Relaxed structures: amorphous Al39Ti36Nb25 oxide

A learned potential made each cell by melting and quenching, and DFT then relaxed it at 0 K.

A cell of the glass, with its volume free (Al13Nb9O66Ti12), relaxed in r2SCAN+rVV10:
100
Lattice="10.619 0 0 0 10.619 0 0 0 10.619" pbc="T T T"
Al 1.352 7.733 0.22
O 9.245 0.731 0.261
Al 2.001 10.456 0.271
Nb 8.271 2.648 0.621
O 10.217 7.731 0.717
O 7.858 6.971 0.795
O 2.65 8.739 0.922
Al 4.207 7.891 1.018
O 1.57 6.127 1.174
O 5.264 0.941 1.435
O 8.283 4.322 1.36
O 2.643 0.992 1.526
O 0.476 3.377 1.484
O 5.555 5.042 1.722
Al 7.151 5.607 1.654
O 8.315 9.426 1.72
O 5.538 8.778 1.796
Ti 6.495 10.192 1.815
O 0.652 10.307 1.841
Ti 9.533 0.169 2.048
O 3.192 3.832 2.044
Ti 3.927 2.183 2.118
O 7.889 1.556 2.182
Ti 9.082 7.612 2.169
Nb 1.061 4.918 2.429
O 3.845 6.986 2.567
O 10.15 6.124 2.812
Ti 4.28 5.215 2.965
Ti 2.066 0.174 3.235
O 7.794 6.287 3.18
O 3.312 9.638 3.382
O 5.405 2.408 3.531
O 9.8 1.008 3.725
O 3.061 1.684 3.746
O 9.394 8.636 3.798
O 6.926 10.488 3.775
O 2.308 5.069 3.913
Al 3.409 7.998 3.954
Ti 7.18 1.979 4.151
O 8.016 3.542 4.168
O 10.584 4.236 4.219
Nb 8.949 5.244 4.366
O 1.737 7.622 4.38
O 5.075 5.512 4.502
O 0.976 10.094 4.723
O 7.126 7.881 5.119
Nb 7.876 9.49 5.128
Ti 4.348 1.957 5.198
O 1.061 2.16 5.266
Nb 0.246 8.115 5.318
O 4.576 8.058 5.266
Ti 1.706 3.95 5.356
Nb 10.427 0.832 5.512
O 9.801 6.56 5.483
Al 5.85 6.691 5.548
O 8.31 1.022 5.706
O 3.438 3.458 5.707
O 6.155 2.074 5.811
O 7.414 5.482 5.831
O 4.056 0.327 5.869
O 9.593 9.555 6.143
Al 4.717 9.426 6.423
O 6.487 9.907 6.546
O 1.135 4.83 6.803
O 1.005 7.823 7.04
Al 6.92 0.997 7.053
O 5.634 6.526 7.327
O 1.651 10.421 7.319
O 10.556 1.745 7.438
O 8.15 3.459 7.452
Nb 6.993 4.934 7.628
O 3.854 8.592 7.778
O 2.877 2.307 7.87
O 5.569 1.099 8.237
Al 1.487 1.284 8.18
O 5.475 3.91 8.18
O 3.385 5.456 8.187
Ti 1.968 8.897 8.205
Al 9.161 2.333 8.261
O 8.18 0.866 8.365
Ti 1.346 5.663 8.46
Al 4.334 6.987 8.538
Nb 3.697 3.644 8.786
O 7.745 5.856 9.012
O 10.368 6.149 9.142
O 8.7 8.729 9.19
O 2.141 7.175 9.299
O 1.728 4.117 9.53
Al 8.282 10.34 9.708
O 9.669 3.04 9.797
Ti 8.936 7.113 9.83
O 1.06 9.342 9.77
O 1.287 1.366 9.933
O 3.573 10.567 9.851
Nb 5.109 0.937 9.985
O 4.76 7.142 10.197
O 6.801 2.499 10.297
O 4.144 2.685 10.381
Al 0.732 2.957 10.429
O 6.659 10.336 10.431

A cell of the glass, with its volume free (Al14Nb8O67Ti13), relaxed in r2SCAN+rVV10:
102
Lattice="10.7184 0 0 0 10.7184 0 0 0 10.7184" pbc="T T T"
O 9.09 0.165 0.205
Al 10.51 5.028 0.289
Nb 7.551 1.155 0.443
O 5.026 6.42 0.535
O 0.003 8.902 0.523
O 3.432 0.674 0.742
Al 6.289 7.635 0.663
O 4.013 8.764 0.682
Al 7.372 4.804 0.848
O 7.714 6.643 0.832
Al 9.183 7.758 0.785
O 10.496 6.589 1.023
O 0.818 3.955 1.215
Al 1.205 7.747 1.195
O 7.383 2.898 1.296
Nb 4.758 10.207 1.432
O 3.34 4.195 1.506
O 6.451 8.957 1.811
O 2.065 6.587 2.298
O 7.214 0.647 2.385
O 8.982 8.49 2.478
O 6.871 4.736 2.614
O 1.258 8.952 2.726
Al 0.403 3.658 2.9
Nb 3.12 5.319 2.952
Al 7.643 9.691 3.026
O 5.12 2.15 3.13
Ti 6.794 2.793 3.095
O 4.761 6.217 3.115
O 4.287 10.162 3.219
O 10.546 2.087 3.277
O 9.914 4.904 3.268
O 2.414 0.947 3.736
Ti 10.425 8.929 3.698
O 1.809 4.031 3.919
O 9.288 10.427 3.86
Ti 6.132 5.656 4.145
Ti 2.434 9.877 4.133
O 8.134 2.523 4.328
Ti 4.088 1.281 4.449
Ti 9.428 5.91 4.631
O 7.679 6.63 4.599
Nb 9.581 1.408 4.727
O 6.984 9.408 4.682
O 3.123 8.125 4.767
O 6.102 3.999 4.875
O 10.412 7.48 4.888
O 3.412 5.375 5.183
O 0.797 9.695 5.151
O 3.774 2.697 5.543
Al 2.523 3.897 5.564
O 5.456 6.809 5.643
O 3.495 10.557 5.619
O 5.788 1.19 5.756
Al 6.804 7.959 5.755
O 0.054 1.966 6.087
O 9.925 5.017 6.069
O 8.447 0.652 6.23
Nb 3.525 7.075 6.198
Al 6.852 10.52 6.158
Ti 5.827 2.97 6.379
O 1.649 6.461 6.674
Ti 0.649 8.277 6.691
O 8.04 8.196 6.921
O 5.664 9.213 6.855
O 1.623 3.857 7.077
O 2.345 8.766 7.193
O 7.477 2.963 7.325
Al 2.994 10.399 7.255
O 4.978 3.859 7.646
Nb 0.327 5.187 7.677
O 2.096 1.092 7.758
Al 8.281 1.392 7.907
Ti 0.57 2.122 7.856
O 10.375 6.979 7.873
O 10.586 9.376 7.879
O 7.034 0.136 8.114
O 4.117 7.161 8.062
O 9.96 3.646 8.256
Al 8.682 7.434 8.291
O 8.11 5.76 8.351
O 9.96 1.016 8.515
Ti 5.726 9.723 8.626
O 4.035 10.539 8.705
Ti 8.087 4.095 8.894
Al 4.863 4.047 9.362
O 7.912 2.143 9.58
O 0.906 5.069 9.611
O 3.504 5.17 9.683
O 5.886 8.255 9.719
Nb 10.371 9.981 9.714
Ti 2.814 1.095 9.796
O 1.44 2.454 9.774
O 8.855 8.352 9.787
O 1.382 10.547 9.91
O 3.847 2.733 9.952
O 6.443 4.39 10.027
Nb 3.879 7.143 9.958
O 2.137 7.446 10.42
O 6.015 0.199 10.631
Ti 2.332 3.918 10.568
O 8.916 4.482 10.651

A cell of the glass, with its volume free (Al13Nb9O66Ti12), relaxed in r2SCAN+rVV10:
100
Lattice="10.4731 0 0 0 10.4731 0 0 0 10.4731" pbc="T T T"
O 9.083 5.813 0.014
O 1.831 3.143 0.166
Nb 6.666 9.378 0.179
O 6.627 5.121 0.394
Nb 0.229 6.833 0.473
O 0.34 0.885 0.688
O 1.723 5.552 0.794
O 4.483 7.071 1.156
O 6.339 0.311 1.319
Ti 8.262 4.256 1.336
O 4.086 2.393 1.4
Nb 2.64 0.913 1.45
O 10.043 3.737 1.471
O 7.022 8 1.619
Nb 3.005 4.104 1.747
Al 5.862 2.014 1.779
O 8.843 9.825 1.943
Nb 5.824 6.206 2.027
O 10.07 7.265 2.209
Al 10.168 0.384 2.313
O 3.92 10.447 2.326
O 7.225 3.119 2.446
O 4.71 4.654 2.385
O 1.996 2.484 2.572
O 7.894 5.659 2.566
Ti 8.622 8.272 2.734
O 1.302 10.269 2.719
O 9.749 1.793 3.196
O 2.069 4.804 3.269
Nb 0.389 3.239 3.397
O 5.478 1.866 3.579
O 10.203 4.968 3.804
O 5.574 6.746 3.768
Ti 4.752 0.18 4.057
O 5.933 9.35 4.053
O 9.851 9.163 4.215
Al 6.812 2.989 4.337
Al 8.686 5.768 4.256
O 1.658 7.647 4.253
Al 1.311 9.386 4.257
O 7.938 7.481 4.399
Ti 1.348 5.981 4.705
O 3.136 9.997 4.693
O 7.764 1.526 4.872
O 7.755 4.49 5.011
O 0.752 2.819 5.152
Ti 6.095 7.838 5.161
O 3.025 5.716 5.527
O 9.826 6.65 5.461
Ti 9.2 8.491 5.848
O 3.305 2.785 5.857
O 5.931 3.358 5.948
O 5.419 0.699 5.989
O 1.136 9.792 6.011
O 4.471 8.132 6.083
O 7.342 8.969 6.246
Nb 7.396 0.557 6.328
O 0.771 5.032 6.424
O 5.879 6.2 6.38
Ti 2.97 9.277 6.465
Al 4.762 2.248 6.606
Al 6.928 4.719 6.641
Nb 1.775 3.338 6.723
O 9.234 10.417 6.659
Nb 3.99 6.385 7.008
Al 0.367 0.341 7.291
Al 10.056 6.068 7.261
O 2.343 7.694 7.305
O 1.404 1.717 7.438
O 10.002 7.882 7.484
O 7.585 1.964 7.593
O 8.384 5.486 7.616
O 3.591 10.289 7.694
O 2.999 4.639 7.891
O 4.578 2.237 8.397
O 6.231 4.578 8.382
Al 1.069 8.053 8.569
O 0.837 9.818 8.648
O 0.562 3.745 8.705
O 4.268 6.786 8.806
O 9.777 1.344 8.939
O 0.672 6.215 8.892
O 6.257 0.271 8.997
Al 4.458 0.39 9.088
Ti 7.736 1.531 9.35
Ti 7.535 5.948 9.343
O 7.114 7.619 9.448
Ti 5.194 3.625 9.531
Ti 1.988 4.725 9.484
Al 10.119 10.214 9.892
O 8.31 10.274 9.976
Ti 10.441 2.696 10.124
O 4.809 9.203 10.072
O 3.077 0.599 10.204
O 8.56 3.093 10.172
Al 3.776 7.757 10.182
O 2.036 7.9 10.169
O 3.818 4.559 10.348
O 10.088 8.435 10.293
O 6.234 2.454 10.454

A cell of the glass, with its volume free (Al14Nb8O65Ti12), relaxed in r2SCAN+rVV10:
99
Lattice="10.3731 0 0 0 10.3731 0 0 0 10.3731" pbc="T T T"
O 4.341 8.007 0.159
O 2.634 1.268 0.537
O 8.881 4.692 0.568
Ti 8.604 6.696 0.64
O 3.981 3.671 0.937
O 6.661 7.249 0.933
Al 4.225 1.92 1.006
O 1.625 8.966 1.078
O 8.073 9.632 1.115
O 2.826 5.786 1.162
Al 1.676 7.171 1.179
Al 0.148 4.347 1.3
O 0.147 6.23 1.3
O 5.556 10.017 1.369
O 10.357 2.503 1.512
Ti 1.321 0.224 1.629
O 7.677 2.746 1.69
Al 5.187 8.244 1.719
Al 4.07 5.07 2.237
O 9.938 0.098 2.588
O 4.767 6.701 2.611
O 9.063 7.715 2.581
O 4.759 1.761 2.669
Ti 9.286 1.866 2.78
O 5.596 4.392 2.935
Ti 8.388 9.375 2.972
Al 7.313 3.848 3.089
O 0.523 4.595 3.085
O 8.01 5.51 3.086
O 1.647 7.245 3.085
O 4.203 9.111 3.122
O 2.14 0.191 3.177
O 7.398 0.693 3.242
O 6.609 8.584 3.194
Ti 5.633 0.192 3.316
Ti 10.206 6.39 3.386
Ti 6.508 6.634 3.42
O 3.191 4.218 3.524
O 8.763 3.138 4.005
Al 1.567 3.551 4.12
O 0.52 1.982 4.161
Nb 2.824 8.382 4.177
Nb 4.668 3.072 4.361
O 2.833 2.239 4.741
O 6.542 3.254 4.741
O 0.987 9.19 4.824
O 5.197 1.087 4.933
O 10.158 7.041 5.006
O 6.15 6.66 5.073
O 8.425 9.632 5.127
Nb 1.623 0.721 5.195
O 3.653 7.315 5.367
O 3.194 9.851 5.494
Al 8.046 3.15 5.621
O 1.455 4.129 5.78
O 4.372 3.738 6.136
Nb 9.948 8.703 6.159
O 5.757 9.276 6.271
Al 4.492 0.313 6.433
Al 5.197 7.509 6.399
Ti 7.349 0.002 6.545
O 8.323 4.599 6.465
O 0.27 0.451 6.558
O 8.241 1.731 6.599
Ti 2.681 3.366 6.813
O 8.65 7.528 6.887
O 2.934 1.334 6.952
O 5.733 1.109 7.501
O 6.327 6.575 7.506
Ti 8.166 5.951 7.569
O 0.743 8.369 7.555
O 8.63 9.944 7.729
O 1.033 2.524 7.91
O 4.325 7.716 8.002
O 2.264 4.763 8.102
Nb 9.676 1.323 8.187
O 10.063 5.725 8.288
Al 0.495 4.176 8.559
Al 5.401 2.383 8.666
O 9.338 3.187 8.811
Al 0.329 7.267 8.835
O 2.998 9.973 8.804
O 3.65 2.824 8.853
Ti 2.281 1.184 8.954
O 6.616 3.583 9.09
O 6.502 9.011 9.143
Al 3.202 8.294 9.205
O 0.499 0.592 9.436
O 7.596 6.136 9.421
Nb 5.852 7.093 9.351
O 4.699 5.555 9.521
O 8.148 1.302 9.628
O 1.898 7.143 9.655
Nb 3.099 4.694 9.877
O 9.467 7.806 9.967
O 5.493 1.505 10.211
Ti 7.96 3.22 10.185
O 1.179 4.157 10.235
Nb 6.858 10.344 10.331

A cell of the glass, with its volume free (Al13Nb9O66Ti12), relaxed in r2SCAN+rVV10:
100
Lattice="10.5551 0 0 0 10.5551 0 0 0 10.5551" pbc="T T T"
Al 1.707 10.285 0.011
O 3.158 3.756 0.191
O 7.321 0.933 0.41
O 0.259 9.074 0.423
O 5.019 9.589 0.42
O 5.682 4.891 0.563
O 8.23 5.981 0.595
O 0.533 3.696 0.865
Nb 1.508 7.532 1.032
Nb 8.72 8.008 1.074
Ti 4.588 3.318 1.299
O 4.175 1.503 1.434
O 10.296 6.88 1.371
O 1.825 0.14 1.704
Nb 7.378 4.626 1.709
O 3.553 7.377 1.715
O 6.931 8.082 1.739
O 9.941 1.293 1.847
Ti 7.981 1.703 1.91
O 6.403 2.959 2.002
Nb 5.036 8.538 2.029
O 8.849 3.505 2.229
Al 0.139 2.891 2.393
O 9.14 9.381 2.353
O 1.22 8.514 2.739
Al 3.094 0.846 2.85
O 4.04 4.37 2.85
O 1.729 6.109 2.889
Nb 0.163 10.244 2.869
O 4.223 9.848 2.96
O 1.777 2.24 3.057
O 7.481 0.87 3.337
O 7.12 5.503 3.26
Ti 3.487 6.28 3.474
O 5.193 7.142 3.634
O 4.124 1.665 4.141
O 10.502 3.384 4.138
O 9.801 6.069 4.2
Ti 0.734 7.194 4.166
O 10.116 0.849 4.346
O 1.997 0.118 4.388
Ti 3.73 3.471 4.518
O 10.311 8.879 4.484
Al 1.042 1.924 4.74
Al 6.475 6.339 4.677
O 2.679 7.687 4.668
Al 8.341 1.055 4.849
Ti 9.299 4.47 5.018
O 3.529 5.355 5.116
O 8.293 2.759 5.33
O 7.604 7.563 5.367
Ti 2.891 9.376 5.428
O 2.181 3.261 5.479
Al 4.825 1.183 5.746
O 5.142 3.256 5.663
O 4.497 9.95 5.662
O 8.17 10.058 5.659
O 7.415 5.017 5.803
Nb 9.257 8.386 5.99
O 0.47 7.287 6.098
O 6.545 1.204 6.206
Al 6.835 3.268 6.22
O 5.478 6.463 6.25
O 0.747 1.753 6.58
O 10.261 4.569 6.554
Al 1.21 3.674 6.922
O 3.541 1.403 7.027
Ti 3.641 5.898 6.966
O 2.122 9.687 7.198
Nb 7.014 6.855 7.312
O 8.958 6.837 7.351
Ti 7.36 10.433 7.409
O 1.876 5.312 7.481
Al 0.165 6.203 7.596
O 3.475 7.516 7.607
O 9.371 9.412 7.568
O 6.755 8.613 7.747
Nb 1.962 1.035 7.876
O 6.712 3.254 7.992
O 8.433 1.097 8.259
O 4.432 4.924 8.311
Al 2.234 8.35 8.452
O 1.567 2.965 8.564
O 0.609 7.712 8.619
O 6.009 0.519 8.746
O 7.135 5.689 8.833
O 0.662 0.072 9.139
O 10.279 5.154 9.095
Al 10.139 9.118 9.161
Ti 5.763 4.291 9.278
Ti 7.302 1.917 9.376
O 3.039 0.691 9.659
Al 8.649 5.091 9.664
O 8.579 8.599 9.917
O 5.371 2.589 10.058
Nb 1.52 4.295 10.051
O 7.943 3.564 10.222
O 2.513 8.708 10.173
Ti 4.805 0.676 10.255
O 1.948 6.089 10.436

A cell of the glass, with its volume free (Al13Nb9O68Ti13), relaxed in r2SCAN+rVV10:
103
Lattice="10.7853 0 0 0 10.7853 0 0 0 10.7853" pbc="T T T"
Ti 0.602 2.341 0.217
Ti 5.529 4.483 0.351
O 8.954 7.475 0.46
O 3.852 4.081 0.568
O 1.922 6.189 0.602
Ti 4.991 7.474 0.674
Ti 10.603 6.847 0.757
O 4.305 9.295 0.91
O 7.86 10.041 1.061
O 1.7 0.761 1.179
Nb 1.048 9.732 1.4
Nb 8.951 0.983 1.523
Al 2.719 4.993 1.609
O 7.725 2.373 1.68
O 1.688 3.33 1.721
O 10.322 5.31 1.752
O 4.224 6.319 1.897
O 10.348 2.26 1.96
O 6.16 4.614 2.035
O 6.344 7.767 2.005
O 10.315 10.348 2.099
O 0.545 7.849 2.24
O 4.071 0.964 2.297
Al 2.535 1.83 2.528
Al 7.298 9.202 2.531
Ti 4.267 10.084 2.638
O 2.392 9.516 2.757
Ti 0.018 3.998 2.888
Ti 7.478 3.727 3.048
O 1.809 5.464 3.206
O 6.09 10.328 3.186
Ti 5.759 6.375 3.282
O 8.421 0.469 3.407
O 3.47 3.18 3.499
O 8.586 8.645 3.541
O 9.207 3.733 3.634
O 7.487 5.765 3.646
Al 1.036 7.054 3.738
Al 6.792 0.942 4.029
O 2.011 0.926 4.077
O 6.521 2.659 4.075
O 4.149 5.813 4.51
O 10.313 6.52 4.463
O 5.74 7.633 4.505
Ti 8.626 6.983 4.65
O 3.985 9.536 4.585
O 0.907 3.66 4.733
Nb 2.866 4.396 4.658
O 2.243 7.796 4.786
O 0.188 9.595 4.812
Nb 2.108 10.034 4.844
Nb 9.178 10.129 5.01
Al 4.044 7.624 5.163
O 9.936 1.272 5.378
O 7.303 0.489 5.621
O 8.374 8.511 5.808
O 8.064 5.928 6.104
Nb 10.779 2.712 6.295
O 8.89 3.41 6.328
O 3.148 3.959 6.418
O 2.48 10.099 6.75
Ti 8.194 1.624 6.836
O 1.62 1.845 6.946
O 4.148 7.494 6.933
O 9.103 10.401 7.003
O 6.67 2.824 7.197
Nb 7.524 4.677 7.292
O 0.564 4.116 7.634
Al 8.678 8.683 7.574
O 5.833 5.472 7.737
O 10.12 7.794 7.654
Al 3.3 8.88 7.824
O 9.868 1.831 7.905
O 7.261 7.705 8.028
Ti 2.56 3.341 8.053
O 4.096 2.276 8.302
O 5.001 9.245 8.275
Ti 1.9 0.504 8.387
O 1.921 7.898 8.374
Nb 5.597 7.259 8.478
O 7.617 1 8.567
O 8.653 4.886 8.707
O 0.405 10.347 8.66
Al 9.465 0.333 8.836
Nb 5.89 1.93 8.92
Al 10.388 4.829 8.949
Al 0.317 8.477 8.851
O 2.78 4.911 8.952
O 8.841 9.473 9.275
O 3.052 10.221 9.297
O 1.736 2.03 9.486
O 0.237 6.34 9.631
Ti 2.244 6.48 9.612
O 3.892 7.465 9.848
O 6.386 3.322 9.996
Al 4.759 9.839 9.969
O 5.463 0.635 10.139
O 6.215 8.558 10.247
O 10.663 3.734 10.307
O 5.852 6.114 10.333
O 9.834 1.026 10.552
O 0.655 8.654 10.646
Al 7.962 8.777 10.585
